Relaxed structures from a DFT study of Zr(NEtMe)4 adsorbed on bare monoclinic ZrO2(-111)

They can include metastable forms and reference structures, such as a clean host or a free molecule. Learned potentials proposed many of the starting structures, and made any amorphous part.

A slab (C12H32N4O72Zr37), relaxed in r2SCAN+rVV10 with the first 36 atoms held:
157
Lattice="11.9703 0 0 -4.9808 11.1149 0 0 0 33" pbc="T T F"
O 8.003 3.232 5
O 2.352 6.937 5
O -3.298 10.642 5
O 10.682 0.442 5.446
O 5.032 4.147 5.446
O -0.619 7.852 5.446
O 4.436 0.532 5.537
O -1.214 4.237 5.537
O 5.106 7.942 5.537
O 8.232 0.659 5.926
Zr 9.528 2.347 5.899
O 2.582 4.364 5.926
Zr 3.877 6.052 5.899
O -3.069 8.069 5.926
Zr -1.773 9.757 5.899
O 1.8 2.027 6.142
O 8.12 5.732 6.142
O 2.47 9.437 6.142
Zr 3.832 2.599 6.155
Zr -1.819 6.304 6.155
Zr 4.501 10.009 6.155
Zr 6.307 0.128 6.431
Zr 0.589 0.353 6.428
Zr 0.657 3.833 6.431
Zr 6.909 4.058 6.428
Zr 6.976 7.538 6.431
Zr 1.258 7.763 6.428
O 5.876 2.143 6.948
O 0.226 5.848 6.948
O 6.546 9.553 6.948
O -0.562 2.257 7.149
O 5.758 5.962 7.149
O 0.108 9.667 7.149
O 8.593 3.098 7.498
O 2.943 6.803 7.498
O -2.708 10.508 7.498
O 3.776 2.942 8.142
O -1.873 6.651 8.131
O 4.43 10.373 8.136
O 6.702 0.22 8.518
O 1.039 3.916 8.513
O 7.356 7.609 8.51
O 0.24 0.322 8.734
O 6.565 3.993 8.742
O 0.92 7.718 8.734
Zr -0.105 5.772 9.044
Zr 5.552 2.059 9.057
Zr 6.192 9.495 9.065
O 4.257 0.474 9.203
O -1.403 4.182 9.234
O 4.923 7.872 9.213
Zr -0.28 2.302 9.329
Zr 6.044 5.984 9.276
Zr 0.4 9.708 9.286
Zr 8.616 3.588 9.521
Zr 2.971 7.31 9.511
Zr -2.685 11.021 9.497
O 9.735 1.735 9.616
O 4.079 5.416 9.569
O -1.55 9.139 9.595
Zr 2.802 3.83 9.748
Zr -2.853 7.551 9.726
Zr 8.472 0.117 9.798
O 1.783 1.889 10.076
O 8.11 5.58 10.075
O 2.446 9.303 10.1
O -3.982 9.41 10.237
O 1.643 5.674 10.293
O 7.297 1.972 10.351
O -1.066 6.68 10.644
O 5.198 10.349 10.645
O 4.565 2.941 10.676
O 6.019 6.393 11.3
O 0.42 10.222 11.313
O -0.231 2.813 11.359
O 3.25 7.31 11.634
O 8.911 3.613 11.72
O -2.387 11.066 11.656
O -3.208 7.502 11.798
O 8.152 0.062 11.941
O 2.452 3.74 11.861
Zr 1.419 1.805 12.314
Zr 7.717 5.553 12.34
Zr -3.632 9.479 12.331
O 0.192 0.153 12.423
Zr 7.684 2.051 12.447
Zr 2.034 5.751 12.367
Zr 2.105 9.238 12.372
Zr -1.131 7.077 12.604
O 6.376 8.871 12.605
Zr 4.498 3.292 12.654
O 6.539 3.862 12.693
O 0.907 7.567 12.658
Zr 5.207 10.642 12.752
O 5.752 1.534 12.909
O 0.129 5.217 12.921
Zr 5.104 7.238 12.878
Zr -0.517 10.958 12.907
Zr -1.272 3.684 12.959
O -2.346 5.568 13.21
O -1.725 9.069 13.237
O 3.887 5.342 13.287
O 9.595 1.671 13.445
O 3.28 1.752 13.366
O 3.95 9.07 13.353
O 6.67 6.414 13.791
O 1.003 10.062 13.81
O 0.237 2.423 13.906
H 7.618 9.125 14.476
H -3.794 10.846 14.627
H 7.991 0.375 14.88
H 8.223 3.603 14.909
N 6.128 10.534 14.976
C -4.45 10.075 15.057
N -1.671 3.861 15.246
H 8.688 5.246 15.355
H -1.016 5.86 15.383
Zr 10.907 1.691 15.473
C 8.903 4.189 15.541
H 0.242 4.638 15.553
H 5.515 8.583 15.568
H 7.123 1.675 15.726
H 1.698 3.032 15.715
H 4.256 9.819 15.67
C -0.786 4.876 15.834
C 5.314 9.639 15.818
C 7.841 0.841 15.855
H 2.887 0.893 16.007
H -2.819 9.482 16.307
N 9.084 1.284 16.442
C -3.883 9.698 16.424
H 7.322 0.084 16.456
H 3.841 2.244 16.622
H 8.626 3.957 16.571
C 1.707 2.568 16.703
C 2.932 1.659 16.784
H 7.61 8.804 16.822
N 0.428 1.891 16.902
H 5.531 9.765 16.884
H -3.993 10.513 17.134
C -0.879 5.023 17.348
H 1.81 3.377 17.446
H -1.871 5.346 17.665
H -0.163 5.774 17.689
H 3.027 1.163 17.752
C 8.87 1.743 17.808
H 8 2.422 17.844
H -0.644 4.079 17.841
H 9.727 2.348 18.128
C 0.26 1.474 18.283
H 11.333 0.863 18.401
H 7.736 0.058 18.595
H 1.101 0.869 18.644
C 8.639 0.625 18.825
H 4.494 11.037 18.837
H 0.174 2.335 18.965
H 8.523 1.039 19.829

A slab (C12H32N4O72Zr37), relaxed in r2SCAN+rVV10 with the first 36 atoms held:
157
Lattice="11.9703 0 0 -4.9808 11.1149 0 0 0 33" pbc="T T F"
O 8.003 3.232 5
O 2.352 6.937 5
O -3.298 10.642 5
O 10.682 0.442 5.446
O 5.032 4.147 5.446
O -0.619 7.852 5.446
O 4.436 0.532 5.537
O -1.214 4.237 5.537
O 5.106 7.942 5.537
O 8.232 0.659 5.926
Zr 9.528 2.347 5.899
O 2.582 4.364 5.926
Zr 3.877 6.052 5.899
O -3.069 8.069 5.926
Zr -1.773 9.757 5.899
O 1.8 2.027 6.142
O 8.12 5.732 6.142
O 2.47 9.437 6.142
Zr 3.832 2.599 6.155
Zr -1.819 6.304 6.155
Zr 4.501 10.009 6.155
Zr 6.307 0.128 6.431
Zr 0.589 0.353 6.428
Zr 0.657 3.833 6.431
Zr 6.909 4.058 6.428
Zr 6.976 7.538 6.431
Zr 1.258 7.763 6.428
O 5.876 2.143 6.948
O 0.226 5.848 6.948
O 6.546 9.553 6.948
O -0.562 2.257 7.149
O 5.758 5.962 7.149
O 0.108 9.667 7.149
O 8.593 3.098 7.498
O 2.943 6.803 7.498
O -2.708 10.508 7.498
O 3.764 2.971 8.138
O -1.875 6.654 8.139
O 4.448 10.354 8.13
O 6.688 0.199 8.508
O 1.052 3.922 8.518
O 7.359 7.624 8.511
O 0.253 0.311 8.733
O 6.558 4.023 8.735
O 0.915 7.7 8.741
Zr 6.217 9.476 9.043
Zr 5.521 2.084 9.062
Zr -0.096 5.766 9.058
O 4.252 0.462 9.191
O -1.393 4.18 9.209
O 4.917 7.886 9.236
Zr -0.271 2.297 9.285
Zr 6.045 6.007 9.326
Zr 0.393 9.691 9.274
Zr 8.613 3.615 9.5
Zr 2.965 7.287 9.526
Zr -2.676 11.02 9.508
O 9.744 1.732 9.588
O 4.094 5.433 9.627
O -1.565 9.127 9.583
Zr 8.449 0.141 9.722
Zr -2.85 7.535 9.748
Zr 2.819 3.826 9.801
O 1.779 1.899 10.102
O 8.102 5.599 10.069
O 2.46 9.279 10.075
O 7.314 1.992 10.24
O 1.646 5.678 10.345
O -3.999 9.384 10.289
O 5.26 10.401 10.635
O 4.518 2.904 10.66
O -1.096 6.655 10.663
O -0.258 2.775 11.315
O 0.396 10.16 11.294
O 6.099 6.536 11.354
O -2.398 11.028 11.633
O 8.919 3.659 11.658
O 3.261 7.309 11.725
O 8.099 0.087 11.798
O 2.514 3.784 11.949
O -3.199 7.447 11.87
Zr 7.677 2.066 12.323
O 6.499 3.856 12.339
Zr 7.722 5.514 12.336
Zr 2.077 9.257 12.335
Zr 1.44 1.83 12.37
Zr -3.603 9.47 12.364
Zr 2.02 5.766 12.47
Zr -1.166 6.99 12.642
Zr 5.194 10.772 12.597
O 0.251 0.156 12.701
O 5.745 1.49 12.736
Zr 4.55 3.249 12.745
O 0.876 7.574 12.673
O 0.066 5.231 12.82
O 6.441 8.919 12.826
Zr -1.194 3.544 12.899
Zr 5.076 7.38 12.947
Zr -0.534 10.941 12.887
O 9.579 1.654 13.233
O 3.98 9.261 13.213
O 3.301 1.671 13.34
O -1.741 9.063 13.268
O -2.378 5.455 13.384
O 3.949 5.407 13.464
O 0.351 2.678 13.807
O 1.024 10.093 13.79
O 6.516 6.066 13.903
H 7.5 3.795 14.549
H 7.156 2.003 14.596
H 1.948 4.417 14.61
H 7.784 7.956 14.73
H 1.599 6.196 14.819
C 6.942 2.999 15.044
N 5.508 3.258 15.083
H 5.907 9.599 15.162
H 5.115 1.196 15.286
C 1.86 5.236 15.333
N 4.947 7.721 15.32
H 2.816 7.823 15.31
H 2.823 2.361 15.477
Zr 5.024 5.459 15.52
H 3.615 9.373 15.507
C 7.437 8.201 15.734
C 3.677 8.313 15.768
C 5.993 8.667 15.753
C 4.954 2.12 15.866
H 0.95 4.99 15.89
H 7.383 2.892 16.041
H -3.901 8.989 16.15
N 3.017 5.377 16.178
C 3.51 2.213 16.308
H 7.575 7.296 16.329
H 3.237 1.274 16.799
H 5.575 1.988 16.764
H 5.759 8.981 16.78
H 3.562 8.232 16.857
H 3.367 3.025 17.014
N 5.878 5.447 17.444
H 1.883 6.663 17.39
H 6.829 3.583 17.513
C 2.582 5.82 17.508
H 1.112 4.232 17.839
H 5.256 7.427 17.833
H 3.44 6.21 18.053
C 6.498 4.362 18.196
C 5.826 6.624 18.295
C 1.911 4.753 18.371
H 6.833 7.011 18.513
H 2.63 4.007 18.708
H 7.409 4.738 18.689
H 4.75 3.219 18.762
C 5.597 3.709 19.243
H 1.473 5.218 19.257
H 5.35 6.415 19.263
H 6.153 2.953 19.802
H 5.208 4.431 19.962

The free adsorbate (C12H32N4Zr), relaxed in r2SCAN+rVV10:
49
C12H32N4Zr
Zr -0.148 0.181 -0.051
C 1.717 -3.392 -0.761
C 1.369 -2.123 -1.535
N 0.087 -1.541 -1.183
C -1.039 -2.285 -1.709
H 1.737 -3.185 0.312
H 0.987 -4.183 -0.94
H 2.698 -3.773 -1.057
H 1.396 -2.337 -2.616
H 2.155 -1.38 -1.357
H -1.977 -1.781 -1.462
H -0.987 -2.37 -2.806
H -1.11 -3.306 -1.308
C 3.846 -0.085 0.696
C 2.692 0.875 0.418
N 1.473 0.59 1.154
C 1.593 0.773 2.582
H 3.538 -1.118 0.52
H 4.182 -0.006 1.731
H 4.699 0.138 0.053
H 3.026 1.907 0.62
H 2.461 0.85 -0.66
H 2.264 0.043 3.053
H 0.614 0.67 3.056
H 1.977 1.775 2.828
C -1.016 4.155 -0.93
C 0.063 3.092 -1.119
N -0.452 1.753 -1.348
C -1.091 1.594 -2.638
H -1.661 3.895 -0.088
H -1.641 4.255 -1.819
H -0.565 5.129 -0.732
H 0.718 3.389 -1.956
H 0.695 3.07 -0.224
H -1.361 0.547 -2.8
H -0.421 1.892 -3.46
H -2.011 2.186 -2.734
C -2.569 -2.261 1.917
C -1.664 -1.041 2.07
N -1.853 -0.004 1.07
C -3.142 0.642 1.109
H -2.331 -3.013 2.673
H -2.441 -2.71 0.931
H -3.619 -1.992 2.038
H -0.615 -1.385 2.022
H -1.786 -0.621 3.083
H -3.363 1.041 2.111
H -3.968 -0.031 0.84
H -3.156 1.475 0.405
